Relaxed crystal structures

ZnPdGa2Te5 (P63/mmc), relaxed in r2SCAN+rVV10:
{"group": "P6_3/mmc", "cell": {"a": 4.23, "c": 34.881}, "sites": [["Zn", "2c", "1/3", "2/3", 0.25], ["Pd", "2a", 0, 0, 0], ["Ga", "4f", "1/3", "2/3", 0.6129], ["Te", "2d", "1/3", "2/3", 0.75], ["Te", "4f", "1/3", "2/3", 0.1469], ["Te", "4f", "1/3", "2/3", 0.5379]]}

ZnPdGa2Te5 (P3m1), relaxed in r2SCAN+rVV10:
{"group": "P3m1", "cell": {"a": 4.157, "c": 17.284}, "sites": [["Pd", "1a", 0, 0, 0], ["Te", "1b", "1/3", "2/3", 0.076], ["Zn", "1b", "1/3", "2/3", 0.2241], ["Te", "1c", "2/3", "1/3", 0.2856], ["Ga", "1c", "2/3", "1/3", 0.4368], ["Te", "1a", 0, 0, 0.5054], ["Te", "1b", "1/3", "2/3", 0.6952], ["Ga", "1c", "2/3", "1/3", 0.7669], ["Te", "1c", "2/3", "1/3", 0.9187]]}

ZnPdGa2Te5 (P3m1), relaxed in r2SCAN+rVV10:
{"group": "P3m1", "cell": {"a": 4.092, "c": 17.796}, "sites": [["Pd", "1a", 0, 0, 0], ["Te", "1b", "1/3", "2/3", 0.0728], ["Zn", "1b", "1/3", "2/3", 0.2233], ["Te", "1c", "2/3", "1/3", 0.2754], ["Te", "1a", 0, 0, 0.4634], ["Ga", "1c", "2/3", "1/3", 0.5328], ["Ga", "1c", "2/3", "1/3", 0.6695], ["Te", "1a", 0, 0, 0.7404], ["Te", "1c", "2/3", "1/3", 0.9219]]}

ZnPdGa2Te5 (Pnc2), relaxed in r2SCAN+rVV10:
{"group": "Pnc2", "cell": {"a": 5.881, "b": 5.859, "c": 30.359}, "sites": [["Pd", "2a", 0, 0, 0], ["Pd", "2b", 0.5, 0, 0.5009], ["Ga", "2b", 0.5, 0, 0.0978], ["Zn", "2a", 0, 0, 0.1979], ["Ga", "2b", 0.5, 0, 0.6968], ["Ga", "2a", 0, 0, 0.7956], ["Zn", "2b", 0.5, 0, 0.8927], ["Ga", "2a", 0, 0, 0.3963], ["Te", "4c", 0.2238, 0.2725, 0.0556], ["Te", "4c", 0.7691, 0.2681, 0.1449], ["Te", "4c", 0.2717, 0.2327, 0.2505], ["Te", "4c", 0.7353, 0.227, 0.3423], ["Te", "4c", 0.2563, 0.2535, 0.447]]}

ZnPdGa2Te5 (P3m1), relaxed in r2SCAN+rVV10:
{"group": "P3m1", "cell": {"a": 4.113, "c": 137.578}, "sites": [["Pd", "1a", 0, 0, 0.0094], ["Pd", "1a", 0, 0, 0.0462], ["Pd", "1a", 0, 0, 0.0828], ["Pd", "1a", 0, 0, 0.1197], ["Te", "1c", "2/3", "1/3", -0.0002], ["Te", "1c", "2/3", "1/3", 0.0365], ["Te", "1c", "2/3", "1/3", 0.0731], ["Te", "1c", "2/3", "1/3", 0.1095], ["Te", "1b", "1/3", "2/3", 0.019], ["Te", "1b", "1/3", "2/3", 0.056], ["Te", "1b", "1/3", "2/3", 0.0927], ["Te", "1b", "1/3", "2/3", 0.1291], ["Zn", "1b", "1/3", "2/3", 0.1481], ["Zn", "1c", "2/3", "1/3", 0.1744], ["Zn", "1a", 0, 0, 0.2006], ["Zn", "1b", "1/3", "2/3", 0.2269], ["Zn", "1c", "2/3", "1/3", 0.2531], ["Zn", "1a", 0, 0, 0.2793], ["Zn", "1b", "1/3", "2/3", 0.3056], ["Zn", "1c", "2/3", "1/3", 0.3318], ["Te", "1c", "2/3", "1/3", 0.1554], ["Te", "1a", 0, 0, 0.1816], ["Te", "1b", "1/3", "2/3", 0.2079], ["Te", "1c", "2/3", "1/3", 0.2341], ["Te", "1a", 0, 0, 0.2603], ["Te", "1b", "1/3", "2/3", 0.2865], ["Te", "1c", "2/3", "1/3", 0.3128], ["Te", "1a", 0, 0, 0.3394], ["Te", "1b", "1/3", "2/3", 0.3582], ["Te", "1b", "1/3", "2/3", 0.395], ["Te", "1b", "1/3", "2/3", 0.4317], ["Te", "1b", "1/3", "2/3", 0.4687], ["Pd", "1c", "2/3", "1/3", 0.3677], ["Pd", "1c", "2/3", "1/3", 0.4046], ["Pd", "1c", "2/3", "1/3", 0.4415], ["Pd", "1c", "2/3", "1/3", 0.4784], ["Te", "1a", 0, 0, 0.3773], ["Te", "1a", 0, 0, 0.4145], ["Te", "1a", 0, 0, 0.4512], ["Te", "1a", 0, 0, 0.4879], ["Te", "1b", "1/3", "2/3", 0.5113], ["Ga", "1a", 0, 0, 0.5203], ["Ga", "1a", 0, 0, 0.5379], ["Te", "1b", "1/3", "2/3", 0.5469], ["Te", "1a", 0, 0, 0.5726], ["Ga", "1b", "1/3", "2/3", 0.5816], ["Ga", "1b", "1/3", "2/3", 0.5993], ["Te", "1a", 0, 0, 0.6083], ["Te", "1b", "1/3", "2/3", 0.6339], ["Ga", "1a", 0, 0, 0.6429], ["Ga", "1a", 0, 0, 0.6606], ["Te", "1b", "1/3", "2/3", 0.6696], ["Te", "1a", 0, 0, 0.6953], ["Ga", "1b", "1/3", "2/3", 0.7043], ["Ga", "1b", "1/3", "2/3", 0.722], ["Te", "1a", 0, 0, 0.731], ["Te", "1b", "1/3", "2/3", 0.7567], ["Ga", "1a", 0, 0, 0.7657], ["Ga", "1a", 0, 0, 0.7833], ["Te", "1b", "1/3", "2/3", 0.7923], ["Te", "1a", 0, 0, 0.818], ["Ga", "1b", "1/3", "2/3", 0.827], ["Ga", "1b", "1/3", "2/3", 0.8447], ["Te", "1a", 0, 0, 0.8537], ["Te", "1b", "1/3", "2/3", 0.8794], ["Ga", "1a", 0, 0, 0.8884], ["Ga", "1a", 0, 0, 0.9061], ["Te", "1b", "1/3", "2/3", 0.9151], ["Te", "1a", 0, 0, 0.9407], ["Ga", "1b", "1/3", "2/3", 0.9497], ["Ga", "1b", "1/3", "2/3", 0.9674], ["Te", "1a", 0, 0, 0.9764]]}

ZnPdGa2Te5 (P1), relaxed in r2SCAN+rVV10:
{"group": "P1", "cell": {"a": 8.414, "b": 7.26, "c": 33.403, "alpha": 93.91, "beta": 90.01, "gamma": 90.02}, "sites": [["Zn", "1a", 0, 0.011, 0.032], ["Ga", "1a", 0.5223, 0.0142, 0.0323], ["Ga", "1a", 0.2575, 0.5218, 0.0335], ["Zn", "1a", 0.5136, 0.3817, 0.1339], ["Ga", "1a", 0.007, 0.3818, 0.1335], ["Ga", "1a", 0.7594, 0.8746, 0.1335], ["Zn", "1a", 0.0103, 0.7482, 0.2372], ["Ga", "1a", 0.5102, 0.7499, 0.2371], ["Ga", "1a", 0.2593, 0.2507, 0.2369], ["Zn", "1a", 0.5095, 0.1206, 0.3402], ["Ga", "1a", 0.0098, 0.12, 0.3401], ["Ga", "1a", 0.7598, 0.6194, 0.3402], ["Zn", "1a", 0.0099, 0.4891, 0.4434], ["Ga", "1a", 0.5101, 0.4891, 0.4434], ["Ga", "1a", 0.2599, 0.989, 0.4433], ["Zn", "1a", 0.5098, 0.8589, 0.5462], ["Ga", "1a", 0.0101, 0.8588, 0.5463], ["Ga", "1a", 0.7599, 0.3583, 0.5467], ["Zn", "1a", 0.0118, 0.2287, 0.6494], ["Ga", "1a", 0.5085, 0.2282, 0.6497], ["Ga", "1a", 0.2605, 0.7304, 0.65], ["Zn", "1a", 0.5142, 0.5957, 0.7513], ["Ga", "1a", 0.0057, 0.5966, 0.7516], ["Ga", "1a", 0.7642, 0.1002, 0.7514], ["Te", "1a", 0.0042, 0.6633, -0.0021], ["Te", "1a", 0.5195, 0.6641, 0.0016], ["Te", "1a", 0.262, 0.1732, 0.0034], ["Te", "1a", 0.7604, 0.1796, -0.0039], ["Te", "1a", 0.0246, 0.0277, 0.1096], ["Te", "1a", 0.494, 0.0262, 0.1105], ["Te", "1a", 0.2589, 0.565, 0.1124], ["Te", "1a", 0.7609, 0.5349, 0.0998], ["Te", "1a", -0.0088, 0.3947, 0.2125], ["Te", "1a", 0.5272, 0.3981, 0.2133], ["Te", "1a", 0.2611, 0.9071, 0.2063], ["Te", "1a", 0.7597, 0.9275, 0.2122], ["Te", "1a", 0.0264, 0.7676, 0.3163], ["Te", "1a", 0.4934, 0.7663, 0.3158], ["Te", "1a", 0.2583, 0.3013, 0.3157], ["Te", "1a", 0.761, 0.2759, 0.3091], ["Te", "1a", -0.0066, 0.1352, 0.4188], ["Te", "1a", 0.5262, 0.1372, 0.4193], ["Te", "1a", 0.2613, 0.6455, 0.4124], ["Te", "1a", 0.7587, 0.6697, 0.4189], ["Te", "1a", 0.0262, 0.5066, 0.5226], ["Te", "1a", 0.4935, 0.5047, 0.522], ["Te", "1a", 0.2587, 0.0398, 0.522], ["Te", "1a", 0.7614, 0.0154, 0.5153], ["Te", "1a", -0.006, 0.875, 0.625], ["Te", "1a", 0.5263, 0.877, 0.6254], ["Te", "1a", 0.2618, 0.3872, 0.6184], ["Te", "1a", 0.7587, 0.4081, 0.6255], ["Te", "1a", 0.0324, 0.2448, 0.7286], ["Te", "1a", 0.4939, 0.242, 0.7287], ["Te", "1a", 0.2589, 0.7778, 0.729], ["Te", "1a", 0.761, 0.7557, 0.7198], ["Te", "1a", 0.0132, 0.623, 0.8305], ["Te", "1a", 0.5093, 0.6225, 0.8304], ["Te", "1a", 0.2628, 0.1209, 0.8291], ["Te", "1a", 0.7595, 0.1215, 0.8302], ["Pd", "1a", 0.0157, 0.9718, 0.8664], ["Pd", "1a", 0.5055, 0.9686, 0.867], ["Pd", "1a", 0.2633, 0.46, 0.867], ["Pd", "1a", 0.7601, 0.468, 0.8663], ["Te", "1a", 0.017, 0.3107, 0.9097], ["Te", "1a", 0.5072, 0.3145, 0.9099], ["Te", "1a", 0.2602, 0.8237, 0.9099], ["Te", "1a", 0.7599, 0.8064, 0.9095], ["Pd", "1a", 0.0065, 0.985, 0.9531], ["Pd", "1a", 0.5164, 0.988, 0.9529], ["Pd", "1a", 0.262, 0.5098, 0.9532], ["Pd", "1a", 0.7586, 0.4939, 0.9538]]}

PdGa2Te4 (I4/m), no spin, relaxed in r2SCAN+rVV10:
{"group": "I4/m", "cell": {"a": 7.703, "c": 6.875}, "sites": [["Pd", "2a", 0, 0, 0], ["Ga", "4d", 0, 0.5, 0.25], ["Te", "8h", 0.299, 0.1685, 0]]}

ZnPdGa2Te5 (P21), relaxed in r2SCAN+rVV10:
{"group": "P2_1", "cell": {"a": 5.775, "b": 5.873, "c": 15.69, "beta": 91.7}, "sites": [["Zn", "2a", 0.0122, 0, 0.3959], ["Pd", "2a", 0.1305, 0.913, 0.8001], ["Ga", "2a", 0.2676, 0.3172, 0.9994], ["Ga", "2a", 0.4769, 0.5222, 0.392], ["Te", "2a", 0.0048, 0.075, 0.1], ["Te", "2a", 0.2329, 0.2576, 0.2924], ["Te", "2a", 0.2545, 0.758, 0.5073], ["Te", "2a", 0.26, 0.261, 0.7033], ["Te", "2a", 0.4916, 0.0672, 0.8916]]}

ZnPdGa2Te5 (P21/m), relaxed in r2SCAN+rVV10:
{"group": "P2_1/m", "cell": {"a": 14.852, "b": 4.085, "c": 17.315, "beta": 102.43}, "sites": [["Zn", "2e", 0.113, 0.25, 0.2994], ["Zn", "2e", 0.6367, 0.25, 0.1681], ["Pd", "2e", 0.1358, 0.25, 0.8863], ["Pd", "2e", 0.8754, 0.25, 0.4795], ["Ga", "2e", 0.2823, 0.25, 0.9852], ["Ga", "2e", 0.3714, 0.25, 0.6427], ["Ga", "2e", 0.7367, 0.25, 0.537], ["Ga", "2e", 0.8351, 0.25, 0.8839], ["Te", "2e", 0.0448, 0.25, 0.4288], ["Te", "2e", 0.1881, 0.25, 0.618], ["Te", "2e", 0.2785, 0.25, 0.1413], ["Te", "2e", 0.2865, 0.25, 0.3693], ["Te", "2e", 0.452, 0.25, 0.7895], ["Te", "2e", 0.5746, 0.25, 0.4329], ["Te", "2e", 0.605, 0.25, 0.0122], ["Te", "2e", 0.8181, 0.25, 0.2026], ["Te", "2e", 0.9206, 0.25, 0.0355], ["Te", "2e", 0.9508, 0.25, 0.7887]]}

PdGa2Te4 (C2/m), no spin, relaxed in r2SCAN+rVV10:
{"group": "C2/m", "cell": {"a": 28.612, "b": 4.056, "c": 6.925, "beta": 88.76}, "sites": [["Pd", "4i", 0.1956, 0, 0.8937], ["Ga", "4i", 0.113, 0, -0.0116], ["Ga", "4i", 0.5978, 0, 0.5388], ["Te", "4i", 0.2909, 0, 0.8563], ["Te", "4i", 0.0515, 0, 0.6949], ["Te", "4i", 0.6864, 0, 0.6381], ["Te", "4i", 0.5712, 0, 0.1784]]}
